Relaxed structures from a DFT study of F on O's site in amorphous In-Ga-Zn oxide (In:Ga:Zn = 5:1:3)

They can include metastable forms and reference structures, such as a clean host or a free molecule. Learned potentials proposed many of the starting structures, and made any amorphous part.

A periodic cell (FGa8In40O95Zn24, charge +1), relaxed in r2SCAN:
168
Lattice="12.9606 0 0 0 12.9606 0 0 0 12.9606" pbc="T T T"
O 10.471 2.203 0.086
O 2.045 4.785 0.42
In 2.273 6.952 0.4
Zn 7.994 11.736 0.414
In 11.495 0.335 0.48
In 6.553 4.042 0.454
O 4.512 10.367 0.613
Zn 11.201 3.901 0.726
O 6.684 7.677 0.82
O 8.922 9.921 0.816
O 0.458 0.963 0.871
Ga 3.618 3.529 0.855
O 4.728 5.069 0.894
O 10.538 5.763 1.056
O 6.465 12.759 1.229
Zn 0.935 11.813 1.344
O 9.812 12.341 1.294
O 5.304 2.488 1.362
O 11.655 9.005 1.554
Zn 3.023 9.555 1.694
O 2.738 12.648 1.69
O 0.704 6.792 1.829
Ga 10.409 10.508 1.88
Zn 11.704 7.046 1.988
O 3.535 7.549 2.041
O 12.418 3.598 2.155
Zn 5.405 11.331 2.219
Zn 1.709 1.331 2.324
In 1.075 4.747 2.287
O 7.29 4.922 2.261
In 5.451 6.452 2.292
In 7.839 8.785 2.361
O 2.679 3.083 2.453
Zn 9.214 5.494 2.473
Zn 9.396 0.71 2.628
O 1.476 10.371 2.635
O 11.952 11.328 2.699
In 6.025 1.222 2.858
O 11.194 1.264 3.144
O 7.992 1.811 3.318
O 4.026 10.245 3.304
O 6.797 10.432 3.338
O 8.829 7.136 3.424
O 9.487 9.864 3.389
In 12.802 9.41 3.495
Ga 11.592 2.959 3.656
Zn 7.348 3.68 3.739
O 6.239 7.767 3.688
In 2.792 11.915 3.745
O 10.138 4.136 3.82
O 4.956 12.756 3.798
In 2.613 7.195 3.874
O 11.699 7.509 3.937
O 1.141 0.445 3.998
In 3.872 3.704 4.105
O 1.752 5.313 4.126
O 4.484 5.683 4.179
In 11.625 12.46 4.345
O 9.528 12.55 4.4
O 5.704 2.753 4.475
In 5.286 9.394 4.67
O 1.104 8.23 4.849
In 10.032 8.376 4.83
In 8.24 10.992 4.808
O 12.816 2.945 5.069
Zn 8.55 1.048 5.17
In 7.499 6.834 5.167
O 11.528 10.006 5.253
O 7.552 4.704 5.405
Ga 0.692 1.358 5.536
O 3.755 8.136 5.454
O 8.049 8.982 5.533
O 2.712 3.175 5.664
Zn 12.603 7.101 5.66
In 9.698 4.555 5.771
O 3.179 12.214 5.764
In 5.205 12.562 5.918
O 7.327 12.653 5.934
In 1.144 4.502 5.977
O 12.249 0.236 6.143
O 9.481 6.693 6.208
O 8.745 2.477 6.346
In 4.426 6.277 6.302
O 12.226 5.377 6.386
O 5.57 10.469 6.468
O 1.143 10.546 6.613
In 6.619 3.032 6.654
O 2.389 6.221 6.836
O 6.227 7.081 6.816
In 2.065 8.611 6.775
Ga 12.383 9.999 6.882
F 4.919 4.296 6.985
O 1.681 1.32 7.101
O 5.215 1.405 7.112
Zn 3.476 2.294 7.146
Zn 7.25 9.541 7.221
O 12.867 8.236 7.377
O 8.783 10.719 7.444
In 1.965 12.182 7.496
O 9.952 4.391 7.804
Zn 8.028 12.449 7.828
Zn 11.599 12.915 7.965
O 1.112 4.08 8.218
O 11.553 10.935 8.203
In 12 4.54 8.342
In 9.352 2.418 8.444
In 9.553 6.499 8.368
O 3.099 9.059 8.492
O 9.702 0.338 8.595
O 3.692 12.101 8.607
O 7.208 2.814 8.689
O 10.352 8.38 8.712
Ga 9.947 10.153 8.723
In 4.758 10.334 8.665
O 11.8 2.495 8.877
In 2.327 5.742 8.888
O 6.468 9.173 8.914
In 1.071 2.012 9.035
In 6.273 7.137 8.957
O 6.488 12.238 8.986
O 0.448 12.889 8.964
O 4.383 6.285 9.115
In 4.945 0.692 9.214
O 3.38 2.156 9.189
O 7.837 5.835 9.28
O 11.256 6.028 9.612
In 12.325 8.027 9.556
O 1.266 7.2 9.85
In 7.425 4.013 10.416
O 9.409 2.922 10.507
In 2.392 8.841 10.549
O 0.433 9.82 10.497
O 9.79 10.625 10.479
Zn 9.813 12.551 10.501
O 2.717 4.861 10.75
Zn 3.819 3.206 10.752
O 4.118 10.088 10.828
In 0.153 11.88 10.786
Zn 6.852 11.882 10.838
In 11.483 2.526 11.019
Ga 4.45 5.954 10.991
O 0.718 2.484 11.056
O 5.402 4.365 11.143
O 11.493 0.347 11.226
O 6.108 7.209 11.152
O 5.148 0.062 11.325
O 1.986 12.544 11.556
Zn 1.059 4.334 11.718
O 9.106 7.601 11.733
O 12.018 7.742 11.667
O 8.346 12.87 11.728
In 10.698 6.204 11.817
O 3.649 7.395 11.848
Zn 8.887 9.534 11.786
O 11.998 4.466 11.918
O 7.028 10.306 11.914
Zn 8.797 1.766 12.092
O 7.043 2.48 12.13
In 5.405 8.982 12.186
In 3.709 11.725 12.195
O 7.998 5.084 12.263
Ga 7.552 6.852 12.271
Zn 1.706 1.323 12.357
O 3.358 2.349 12.442
In 12.755 9.307 12.71
Zn 5.754 1.15 12.808
O 1.849 9.002 12.899
O 12.566 11.386 12.877

A periodic cell (FGa8In40O95Zn24, charge +1), relaxed in HSE06:
168
Lattice="12.9606 0 0 0 12.9606 0 0 0 12.9606" pbc="T T T"
O 10.496 2.195 0.058
In 11.499 0.316 0.41
O 2.049 4.796 0.429
In 2.29 6.949 0.416
Zn 8.01 11.748 0.411
In 6.547 4.039 0.456
O 4.489 10.379 0.569
Zn 11.236 3.893 0.725
O 6.688 7.674 0.826
O 8.921 9.941 0.824
O 0.431 0.961 0.88
Ga 3.621 3.523 0.867
O 4.734 5.058 0.916
O 10.555 5.763 1.058
O 6.469 12.759 1.224
O 9.847 12.356 1.292
O 5.306 2.482 1.357
Zn 0.929 11.822 1.367
O 11.667 9.023 1.548
Zn 3.012 9.573 1.683
O 0.726 6.787 1.843
O 2.695 12.684 1.781
Ga 10.415 10.514 1.886
Zn 11.725 7.058 1.992
O 3.535 7.555 2.053
O 12.422 3.628 2.19
Zn 5.391 11.341 2.202
In 1.091 4.751 2.293
O 7.296 4.915 2.251
In 5.447 6.452 2.297
Zn 1.657 1.343 2.367
In 7.841 8.779 2.353
O 2.677 3.093 2.464
Zn 9.217 5.506 2.475
Zn 9.417 0.733 2.623
O 1.462 10.361 2.648
O 11.94 11.324 2.744
In 6.021 1.223 2.845
O 11.168 1.325 3.215
O 7.977 1.806 3.308
O 4.02 10.271 3.289
O 6.789 10.408 3.308
O 8.813 7.146 3.429
O 9.485 9.854 3.377
In 12.784 9.426 3.516
Ga 11.596 3.012 3.699
Zn 7.318 3.682 3.735
O 6.229 7.759 3.696
In 2.777 11.922 3.762
O 4.983 12.758 3.798
O 10.14 4.174 3.855
In 2.578 7.204 3.856
O 11.688 7.522 3.938
O 1.089 0.448 4.04
In 3.867 3.695 4.11
O 1.748 5.325 4.131
O 4.478 5.663 4.16
In 11.625 12.523 4.334
O 9.525 12.544 4.382
O 5.688 2.747 4.465
In 5.265 9.391 4.637
O 1.096 8.239 4.847
In 10.023 8.377 4.826
In 8.231 10.991 4.752
O 12.821 2.973 5.103
Zn 8.526 1.039 5.152
In 7.495 6.854 5.174
O 11.521 9.952 5.282
O 7.52 4.716 5.399
O 3.736 8.135 5.419
O 8.057 9.002 5.523
Ga 0.657 1.374 5.568
O 2.725 3.194 5.678
Zn 12.596 7.118 5.663
In 9.626 4.552 5.78
O 3.188 12.24 5.76
In 5.217 12.557 5.898
O 7.334 12.612 5.92
In 1.17 4.519 5.991
O 12.214 0.253 6.154
In 4.424 6.279 6.246
O 9.462 6.691 6.219
O 8.699 2.469 6.344
O 12.285 5.405 6.421
O 5.543 10.459 6.434
O 1.148 10.553 6.622
In 6.603 3.035 6.661
O 2.42 6.221 6.843
O 6.207 7.067 6.802
In 2.058 8.608 6.758
Ga 12.391 9.998 6.894
F 4.927 4.311 6.983
O 1.673 1.322 7.11
O 5.221 1.392 7.102
Zn 3.475 2.287 7.152
Zn 7.238 9.571 7.205
O 12.888 8.247 7.394
O 8.781 10.695 7.499
In 1.972 12.19 7.486
O 9.974 4.379 7.784
Zn 8.046 12.438 7.818
Zn 11.601 12.904 7.976
O 1.131 4.082 8.232
O 11.556 10.928 8.213
In 12.018 4.54 8.332
In 9.334 2.431 8.44
In 9.571 6.488 8.373
O 3.072 9.026 8.48
O 9.704 0.364 8.59
In 4.72 10.281 8.621
O 3.686 12.059 8.609
O 7.22 2.865 8.682
O 10.374 8.36 8.728
Ga 9.963 10.129 8.745
O 11.826 2.516 8.89
In 2.346 5.742 8.886
In 6.266 7.124 8.942
O 6.424 9.152 8.875
In 1.07 2.015 9.042
O 6.505 12.264 8.979
O 0.472 12.884 8.97
O 4.387 6.291 9.139
In 4.935 0.654 9.192
O 3.397 2.123 9.196
O 7.847 5.856 9.274
O 11.265 6.012 9.609
In 12.34 8.008 9.555
O 1.268 7.176 9.856
In 7.422 4.031 10.417
O 9.415 2.929 10.492
In 2.386 8.805 10.547
O 0.455 9.813 10.499
O 9.793 10.616 10.491
Zn 9.822 12.542 10.488
O 2.726 4.856 10.742
Zn 3.819 3.199 10.756
O 4.115 10.038 10.794
In 0.181 11.867 10.779
Zn 6.872 11.877 10.822
In 11.489 2.534 11.007
Ga 4.453 5.948 10.996
O 0.721 2.47 11.06
O 5.406 4.364 11.142
O 11.514 0.337 11.193
O 6.117 7.218 11.151
O 5.15 0.057 11.306
O 1.988 12.518 11.6
Zn 1.078 4.319 11.721
O 12.016 7.76 11.658
O 8.36 12.872 11.724
In 10.726 6.213 11.829
O 9.118 7.583 11.767
Zn 8.889 9.521 11.798
O 12.001 4.466 11.915
O 3.657 7.382 11.863
O 7.021 10.294 11.9
Zn 8.804 1.778 12.069
O 7.05 2.487 12.139
In 3.736 11.685 12.089
In 5.409 8.975 12.174
O 7.968 5.08 12.259
Ga 7.55 6.849 12.272
Zn 1.706 1.31 12.378
O 3.344 2.36 12.452
In 12.766 9.307 12.71
Zn 5.774 1.14 12.797
O 1.842 8.972 12.893
O 12.578 11.379 12.871

A periodic cell (FGa8In40O95Zn24, charge -1), relaxed in r2SCAN:
168
Lattice="12.9606 0 0 0 12.9606 0 0 0 12.9606" pbc="T T T"
O 10.509 2.167 0.118
O 2.072 4.838 0.435
In 2.242 6.98 0.376
Zn 7.987 11.721 0.435
In 11.532 0.292 0.497
O 4.518 10.326 0.631
In 6.797 3.814 0.745
Ga 3.661 3.565 0.838
Zn 11.185 3.898 0.759
O 4.896 4.992 0.791
O 6.662 7.646 0.823
O 0.494 0.954 0.871
O 8.883 9.895 0.858
O 10.546 5.785 1.096
O 6.456 12.713 1.224
O 5.222 2.402 1.331
Zn 1.051 11.868 1.257
O 9.819 12.337 1.276
O 11.637 9.049 1.564
O 2.856 12.674 1.616
Zn 3.021 9.542 1.723
O 0.681 6.809 1.797
Ga 10.362 10.518 1.901
Zn 11.711 7.094 2.027
O 3.505 7.546 2.021
O 7.976 2.226 2.2
O 12.39 3.638 2.196
Zn 5.39 11.322 2.222
Zn 1.796 1.379 2.272
In 1.091 4.761 2.324
In 5.407 6.364 2.29
O 2.608 3.166 2.425
O 7.305 4.993 2.425
In 7.799 8.723 2.375
Zn 9.336 0.916 2.46
Zn 9.197 5.594 2.469
O 1.464 10.456 2.584
O 11.873 11.35 2.762
In 6.133 1.266 2.851
O 11.129 1.27 3.2
O 3.995 10.228 3.349
O 6.72 10.328 3.299
O 9.449 9.906 3.432
O 8.844 7.183 3.491
In 12.787 9.511 3.51
Ga 11.573 2.962 3.677
O 6.206 7.673 3.706
In 2.845 11.951 3.718
Zn 7.857 3.573 3.755
In 2.536 7.172 3.841
O 5.086 12.737 3.796
O 1.267 0.489 3.939
O 10.057 4.085 3.865
O 4.244 5.565 4.014
O 11.657 7.605 3.956
In 4.121 3.392 4.052
O 1.255 5.551 4.228
O 9.236 12.684 4.181
In 11.319 12.414 4.388
O 6.913 2.099 4.74
In 5.23 9.283 4.703
In 8.096 11.003 4.717
O 1.091 8.351 4.804
In 10.001 8.437 4.914
O 12.863 2.915 5.043
In 7.48 6.782 5.209
O 11.461 10.114 5.313
Zn 8.482 1.028 5.362
O 3.711 8.01 5.434
Ga 0.619 1.262 5.46
O 7.694 4.671 5.457
Zn 12.685 7.017 5.53
O 7.987 9.012 5.552
O 3.224 12.269 5.737
O 3.082 3.778 5.887
In 9.854 4.623 5.873
In 5.261 12.58 5.924
In 1.115 4.468 6.006
O 12.181 0.188 6.101
O 7.387 12.501 6.099
In 4.274 5.973 6.166
O 9.459 6.763 6.287
O 9.129 2.442 6.429
O 12.113 5.331 6.372
O 5.526 10.444 6.456
O 1.154 10.567 6.621
In 6.838 3.013 6.711
O 6.043 6.957 6.713
In 2.072 8.59 6.763
O 2.27 6.301 6.882
Ga 12.403 9.993 6.901
O 1.707 1.437 6.959
O 5.232 1.414 7.131
Zn 3.545 2.405 7.127
F 5.255 4.325 7.23
Zn 7.243 9.579 7.247
O 12.86 8.222 7.354
In 2.004 12.233 7.436
O 8.8 10.645 7.633
O 9.929 4.466 7.936
Zn 8.07 12.387 7.972
Zn 11.607 12.877 7.973
O 1.07 4.109 8.225
O 11.605 10.911 8.273
In 11.98 4.581 8.4
In 9.483 2.395 8.518
In 9.518 6.523 8.468
O 3.037 9.12 8.504
O 3.679 12.097 8.605
O 9.755 0.277 8.681
O 7.338 2.697 8.726
In 4.745 10.319 8.668
In 6.189 7.04 8.84
O 10.378 8.367 8.797
O 11.794 2.513 8.896
In 2.286 5.784 8.911
O 6.408 9.081 8.874
Ga 10.008 10.138 8.859
O 0.488 12.931 8.9
In 1.082 2.044 8.984
O 6.453 12.181 9.022
O 3.332 2.138 9.149
In 4.931 0.681 9.202
O 4.276 6.386 9.158
O 7.782 5.806 9.293
In 12.341 8.044 9.582
O 11.274 6.05 9.69
O 1.248 7.215 9.935
In 7.401 3.957 10.459
O 0.441 9.84 10.503
O 9.45 2.904 10.583
In 2.406 8.863 10.561
O 9.912 10.581 10.63
Zn 9.843 12.514 10.585
Zn 3.798 3.213 10.7
O 2.683 4.863 10.747
In 0.182 11.894 10.745
O 4.133 10.101 10.847
O 5.366 4.342 10.895
Zn 6.819 11.872 10.883
O 0.72 2.49 11.029
Ga 4.464 5.95 10.997
In 11.51 2.521 11.065
O 6.101 7.166 11.135
O 11.542 0.337 11.229
O 5.125 0.056 11.327
O 1.997 12.541 11.56
O 11.98 7.793 11.7
O 8.34 12.852 11.741
Zn 1.079 4.328 11.755
O 9.061 7.533 11.767
Zn 8.879 9.47 11.837
In 10.713 6.213 11.862
O 3.655 7.401 11.862
O 7.034 10.266 11.902
O 12.013 4.466 11.974
O 7.019 2.457 12.113
Zn 8.791 1.75 12.152
In 5.409 8.94 12.185
Zn 1.718 1.341 12.327
O 7.969 5.001 12.342
Ga 7.496 6.756 12.289
In 3.716 11.722 12.252
O 3.319 2.409 12.408
In 12.75 9.342 12.728
Zn 5.722 1.136 12.81
O 1.845 9.036 12.889
O 12.616 11.411 12.879

A periodic cell (FGa8In40O95Zn24, charge -1), relaxed in HSE06:
168
Lattice="12.9606 0 0 0 12.9606 0 0 0 12.9606" pbc="T T T"
O 10.518 2.181 0.088
O 2.082 4.865 0.421
In 2.274 6.987 0.399
Zn 7.998 11.732 0.437
In 11.533 0.314 0.467
O 4.495 10.356 0.598
Zn 11.203 3.911 0.74
Ga 3.654 3.548 0.848
In 6.771 3.806 0.751
O 0.47 0.973 0.903
O 4.884 4.982 0.867
O 6.665 7.657 0.851
O 8.878 9.918 0.868
O 10.527 5.794 1.059
O 6.479 12.722 1.244
O 5.207 2.374 1.254
Zn 1.04 11.882 1.316
O 9.852 12.352 1.275
O 11.649 9.092 1.526
Zn 3.016 9.569 1.73
O 0.682 6.8 1.766
O 2.79 12.72 1.778
Zn 11.713 7.127 1.919
Ga 10.374 10.531 1.899
O 3.511 7.551 2.058
O 7.921 2.237 2.222
O 12.374 3.7 2.213
Zn 5.384 11.368 2.23
In 1.097 4.775 2.298
In 5.419 6.36 2.331
Zn 9.289 0.925 2.444
Zn 1.739 1.397 2.361
O 2.582 3.187 2.42
O 7.301 5.005 2.416
In 7.808 8.741 2.377
Zn 9.204 5.607 2.472
O 1.448 10.427 2.627
O 11.87 11.338 2.81
In 6.054 1.343 2.878
O 11.087 1.342 3.152
O 3.998 10.276 3.341
O 6.727 10.326 3.299
O 9.462 9.901 3.421
O 8.823 7.202 3.484
In 12.77 9.504 3.538
Ga 11.556 3.009 3.68
Zn 7.799 3.598 3.764
O 11.627 7.598 3.845
O 6.184 7.67 3.755
In 2.804 11.958 3.776
O 5.122 12.752 3.813
O 10.045 4.128 3.873
In 2.57 7.168 3.876
O 1.158 0.463 4.003
In 4.141 3.424 4.039
O 4.205 5.617 4.109
O 1.226 5.563 4.221
O 9.262 12.7 4.176
In 11.359 12.547 4.317
In 5.231 9.331 4.675
In 8.135 11.01 4.684
O 6.928 2.101 4.786
O 1.068 8.285 4.815
In 10.024 8.426 4.904
O 12.797 2.918 5.07
In 7.517 6.817 5.219
Zn 12.725 6.802 5.208
O 11.479 9.977 5.34
Zn 8.488 1.028 5.373
Ga 0.577 1.29 5.516
O 7.674 4.701 5.47
O 3.7 8.096 5.458
O 8.026 9.037 5.547
O 2.876 3.394 5.692
O 3.243 12.304 5.765
In 9.815 4.604 5.876
In 5.294 12.582 5.91
In 1.153 4.433 6.002
O 12.109 0.211 6.101
O 7.415 12.468 6.085
In 4.372 6.158 6.195
O 9.484 6.757 6.272
O 9.147 2.458 6.428
O 12.17 5.331 6.352
O 5.516 10.451 6.445
O 1.139 10.571 6.581
In 6.814 3.033 6.704
O 6.145 6.996 6.777
In 2.01 8.571 6.77
O 2.369 6.21 6.85
Ga 12.402 9.955 6.927
O 1.634 1.351 7.029
F 5.106 4.285 7.003
O 5.234 1.377 7.149
Zn 3.503 2.292 7.088
Zn 7.243 9.598 7.232
In 1.986 12.198 7.448
O 12.937 8.265 7.504
O 8.787 10.632 7.697
O 9.972 4.484 7.917
Zn 8.079 12.384 7.971
Zn 11.591 12.852 7.975
O 1.094 4.102 8.223
O 11.589 10.9 8.266
In 12.016 4.597 8.37
In 9.487 2.424 8.505
In 9.558 6.522 8.452
O 3.024 9.063 8.488
In 4.71 10.268 8.617
O 9.745 0.308 8.687
O 7.357 2.804 8.689
O 3.633 12.032 8.65
O 10.392 8.351 8.83
O 11.806 2.547 8.903
In 2.321 5.779 8.891
In 6.242 7.073 8.913
O 6.389 9.103 8.864
Ga 10.017 10.115 8.883
O 0.474 12.902 8.94
In 1.065 2.026 9.005
O 6.452 12.204 9.012
O 3.331 2.097 9.147
O 4.327 6.374 9.138
In 4.89 0.625 9.189
O 7.832 5.842 9.319
In 12.377 8.035 9.596
O 11.308 6.043 9.676
O 1.278 7.172 9.956
In 7.407 3.98 10.469
O 0.479 9.846 10.533
O 9.453 2.919 10.56
In 2.41 8.822 10.556
O 9.914 10.579 10.644
Zn 9.854 12.511 10.579
Zn 3.805 3.198 10.689
O 2.71 4.858 10.713
O 4.139 10.037 10.814
In 0.202 11.896 10.776
O 5.373 4.342 10.897
Zn 6.84 11.851 10.855
O 0.709 2.477 11.033
Ga 4.46 5.938 10.982
In 11.509 2.539 11.051
O 11.549 0.342 11.229
O 6.114 7.173 11.163
O 5.13 0.045 11.311
O 2.004 12.527 11.623
Zn 1.116 4.311 11.745
O 11.995 7.812 11.699
O 8.343 12.85 11.737
In 10.744 6.228 11.838
O 9.074 7.52 11.809
O 3.671 7.382 11.868
Zn 8.883 9.464 11.853
O 7.026 10.252 11.894
O 12.019 4.475 11.957
Zn 8.803 1.76 12.117
O 7.039 2.467 12.107
In 3.742 11.665 12.127
In 5.414 8.934 12.199
Ga 7.505 6.758 12.323
Zn 1.703 1.336 12.366
O 3.254 2.455 12.396
O 7.922 4.998 12.359
In 12.784 9.36 12.719
Zn 5.801 1.089 12.803
O 1.862 9.02 12.897
O 12.634 11.424 12.895
